Relaxed structures: I41/amd MoB(001) on Im-3m W(100)

5 cells of MoB(001) on 5 of W(100), with [210] along [02-1]; the film is strained by +1.4% and +1.4% in the plane and −0.9% along its normal. The learned potential PET-MAD placed the film on the substrate, for up to three pairs of terminations. DFT then relaxed up to 6 Å on each side of the interface, with the rest of the substrate held and the rest of the film rigid, and the same atoms of each slab alone.

The interface (30 B, 30 Mo and 40 W atoms), relaxed in r2SCAN+rVV10:
100
Lattice="3.1589 6.3177 0 -6.3177 3.1589 0 0 0 38.4" pbc="T T F"
W -1.573 1.579 7.281
W -4.732 4.738 7.281
W -1.573 4.738 7.281
W 1.586 4.738 7.281
W -1.573 7.897 7.281
W -6.315 3.159 8.676
W -3.156 3.159 8.676
W 0.002 3.159 8.676
W -3.156 6.318 8.676
W 0.002 6.318 8.676
W -1.579 1.58 10.327
W -4.738 4.738 10.327
W -1.579 4.738 10.327
W 1.58 4.738 10.327
W -1.579 7.897 10.327
W 0 0 11.87
W -3.159 3.159 11.87
W 0 3.159 11.87
W -3.159 6.318 11.87
W 0 6.318 11.87
W -1.579 1.575 13.459
W -4.738 4.744 13.459
W -1.579 4.736 13.464
W 1.58 4.739 13.459
W -1.579 7.901 13.464
W -0.004 0.007 15.046
W -3.159 3.16 15.021
W 0.004 3.154 15.046
W -3.16 6.327 15.04
W 0.002 6.311 15.04
W -1.609 1.565 16.615
W -1.578 4.746 16.62
W 1.58 4.74 16.64
W -4.708 4.756 16.615
W -1.58 7.893 16.619
W -0.104 3.039 18.214
W -3.158 3.162 18.158
W -6.213 3.284 18.214
W -0.046 6.267 18.241
W -3.111 6.373 18.241
B -1.637 4.595 19.119
B -1.52 8.043 19.115
B 0.005 1.584 20.018
B 0.68 6.046 20.286
B -3.827 6.599 20.288
Mo -2.208 1.888 20.379
Mo -4.098 4.44 20.38
Mo 0.3 3.896 20.582
Mo -1.575 6.322 20.634
Mo -3.446 8.748 20.584
Mo 0.005 1.584 22.317
Mo -4.383 2.239 22.319
Mo -1.924 4.089 22.318
Mo 0.65 6.038 22.442
Mo -3.799 6.607 22.442
B -2.187 1.905 23.004
B 0.312 3.801 23.048
B -4.12 4.423 23.005
B -3.46 8.845 23.049
B -1.574 6.323 23.067
B -0.947 2.845 24.047
B -5.359 3.483 24.048
B 1.585 4.744 24.119
B -2.839 5.357 24.09
B -0.308 7.289 24.09
Mo -1.238 0.653 24.787
Mo 1.249 2.517 24.787
Mo -3.153 3.164 24.763
Mo -0.643 5.046 24.779
Mo -2.504 7.6 24.779
Mo -0.942 2.848 26.545
Mo -5.364 3.48 26.545
Mo 1.585 4.744 26.545
Mo -2.837 5.375 26.545
Mo -0.31 7.271 26.545
B -1.259 0.636 27.23
B -3.155 3.163 27.23
B -0.628 5.059 27.23
B -5.05 5.69 27.23
B -2.523 7.586 27.23
B -2.207 1.899 28.311
B 0.32 3.795 28.311
B -4.103 4.426 28.311
B -1.576 6.322 28.311
B -3.471 8.849 28.311
Mo 0.006 1.583 28.924
Mo -4.417 2.215 28.924
Mo -1.89 4.11 28.924
Mo 0.637 6.006 28.924
Mo -3.785 6.637 28.924
Mo -2.207 1.904 30.81
Mo 0.32 3.799 30.81
Mo -4.102 4.431 30.81
Mo 2.848 5.694 30.81
Mo -1.575 6.326 30.81
B 0.005 1.588 31.138
B -4.418 2.22 31.138
B -1.891 4.115 31.138
B 0.636 6.011 31.138
B -3.786 6.642 31.138

The strained slab of I41/amd MoB(001) alone (30 B and 30 Mo atoms), relaxed in r2SCAN+rVV10:
60
Lattice="3.1589 6.3177 0 -6.3177 3.1589 0 0 0 24" pbc="T T F"
B 0.006 1.589 6.483
B -4.416 2.221 6.483
B -1.889 4.116 6.483
B 0.638 6.011 6.483
B -3.784 6.643 6.483
Mo -2.205 1.905 6.886
Mo 0.322 3.8 6.886
Mo -4.1 4.432 6.886
Mo -1.573 6.327 6.886
Mo -3.469 8.854 6.886
Mo 0.006 1.589 8.729
Mo -4.416 2.221 8.729
Mo -1.889 4.116 8.729
Mo 0.638 6.011 8.729
Mo -3.785 6.643 8.729
B -2.205 1.905 9.37
B 0.322 3.8 9.37
B -4.1 4.432 9.37
B -1.573 6.327 9.37
B -3.469 8.854 9.37
B -0.941 2.853 10.432
B -5.364 3.484 10.432
B 1.586 4.748 10.432
B -2.837 5.38 10.432
B -0.31 7.275 10.432
Mo -1.257 0.641 11.118
Mo -3.153 3.168 11.118
Mo -0.626 5.064 11.118
Mo -5.048 5.696 11.118
Mo -2.521 7.591 11.118
Mo -0.941 2.853 12.883
Mo -5.364 3.484 12.883
Mo 1.586 4.748 12.883
Mo -2.836 5.38 12.883
Mo -0.309 7.275 12.883
B -1.259 0.641 13.567
B 1.268 2.536 13.567
B -3.154 3.168 13.567
B -0.627 5.063 13.567
B -2.523 7.59 13.567
B -2.207 1.904 14.648
B 0.32 3.799 14.648
B -4.102 4.431 14.648
B 2.847 5.694 14.648
B -1.575 6.326 14.648
Mo 0.006 1.588 15.261
Mo -4.416 2.219 15.261
Mo -1.889 4.115 15.261
Mo 0.638 6.01 15.261
Mo -3.785 6.642 15.261
Mo -2.206 1.908 17.147
Mo 0.321 3.804 17.147
Mo -4.102 4.435 17.147
Mo 2.848 5.699 17.147
Mo -1.574 6.331 17.147
B 0.005 1.593 17.475
B -4.417 2.224 17.475
B -1.89 4.12 17.475
B 0.637 6.015 17.475
B -3.786 6.647 17.475
